Relaxed structures from a DFT study of gaseous ScCl2(NEtMe); name: dichloro(ethylmethylamido)scandium

They can include metastable forms and fragments. An ion may have rearranged or come apart. Learned potentials proposed many of the starting structures.

The neutral form of ScCl2(NEtMe) (3 C, 2 Cl, 8 H, 1 N and 1 Sc atoms, singlet), relaxed in ωB97X-D3(BJ):
15
pbc="F F F"
Sc -1.972 0.016 1.211
Cl -2.142 -2.005 2.325
Cl -3.331 1.865 1.503
C 1.783 -0.746 0.084
C 0.343 -0.929 -0.396
N -0.541 0.19 -0.071
C -0.266 1.413 -0.812
H 2.266 0.121 -0.392
H 2.385 -1.636 -0.157
H 1.811 -0.598 1.175
H 0.331 -1.098 -1.49
H -0.072 -1.843 0.064
H -0.306 1.236 -1.903
H 0.727 1.833 -0.574
H -1.017 2.182 -0.568

The cation of ScCl2(NEtMe) (3 C, 2 Cl, 8 H, 1 N and 1 Sc atoms, charge +1, doublet), relaxed in ωB97X-D3(BJ):
15
pbc="F F F"
Sc 0.3 -0.525 1.81
Cl -1.525 -1.174 2.924
Cl 2.44 -0.745 2.41
C -0.096 1.671 0.513
C -0.157 0.774 -0.727
N 0.027 -0.609 -0.346
C -0.034 -1.602 -1.378
H 0.902 1.649 1.003
H -0.921 1.459 1.229
H -0.238 2.729 0.254
H -1.126 0.88 -1.25
H 0.624 1.052 -1.459
H 0.633 -1.328 -2.215
H 0.234 -2.592 -0.987
H -1.064 -1.637 -1.783

The anion of ScCl2(NEtMe) (3 C, 2 Cl, 8 H, 1 N and 1 Sc atoms, charge -1, doublet), relaxed in ωB97X-D3(BJ):
15
pbc="F F F"
Sc 1.681 0.895 0.866
Cl 0.949 2.537 2.482
Cl 4.028 0.469 0.454
C -1.724 0.629 0.747
C -1.074 -0.304 -0.269
N 0.362 -0.219 -0.249
C 0.952 -1.111 -1.22
H -1.45 1.679 0.551
H -1.387 0.394 1.77
H -2.824 0.547 0.718
H -1.473 -0.063 -1.284
H -1.413 -1.348 -0.067
H 0.629 -0.885 -2.263
H 0.69 -2.179 -1.034
H 2.054 -1.042 -1.201

The neutral form of ScCl(NEtMe) (3 C, 1 Cl, 8 H, 1 N and 1 Sc atoms, doublet), relaxed in ωB97X-D3(BJ):
14
pbc="F F F"
Sc 1.873 -0.067 -0.425
Cl 3.651 -1.171 -1.457
C 0.395 1.578 0.84
C -0.66 0.532 0.448
N -0.042 -0.54 -0.304
C -0.966 -1.569 -0.714
H 1.185 1.147 1.499
H -0.034 2.407 1.418
H 0.86 2.058 -0.052
H -1.143 0.162 1.377
H -1.454 1.043 -0.135
H -1.766 -1.172 -1.372
H -0.435 -2.354 -1.274
H -1.463 -2.053 0.151

The cation of ScCl(NEtMe) (3 C, 1 Cl, 8 H, 1 N and 1 Sc atoms, charge +1, singlet), relaxed in ωB97X-D3(BJ):
14
pbc="F F F"
Sc 1.806 -0.046 -0.371
Cl 3.214 -1.359 -1.513
C 0.399 1.62 0.864
C -0.631 0.55 0.454
N 0.006 -0.539 -0.296
C -0.885 -1.6 -0.745
H 1.177 1.247 1.57
H -0.083 2.435 1.421
H 0.874 2.142 0
H -1.114 0.158 1.365
H -1.412 1.031 -0.16
H -1.664 -1.196 -1.413
H -0.31 -2.359 -1.292
H -1.377 -2.082 0.116

The anion of ScCl(NEtMe) (3 C, 1 Cl, 8 H, 1 N and 1 Sc atoms, charge -1, singlet), relaxed in ωB97X-D3(BJ):
14
pbc="F F F"
Sc -1.238 -2.065 1.117
Cl -1.169 -1.81 3.489
C 0.053 1.712 0.101
C 0.6 0.333 0.497
N -0.159 -0.789 -0.007
C -0.047 -0.976 -1.435
H -0.987 1.82 0.449
H 0.06 1.855 -0.992
H 0.658 2.521 0.548
H 0.618 0.271 1.6
H 1.663 0.265 0.168
H -0.575 -1.898 -1.74
H 1.012 -1.087 -1.762
H -0.488 -0.15 -2.033
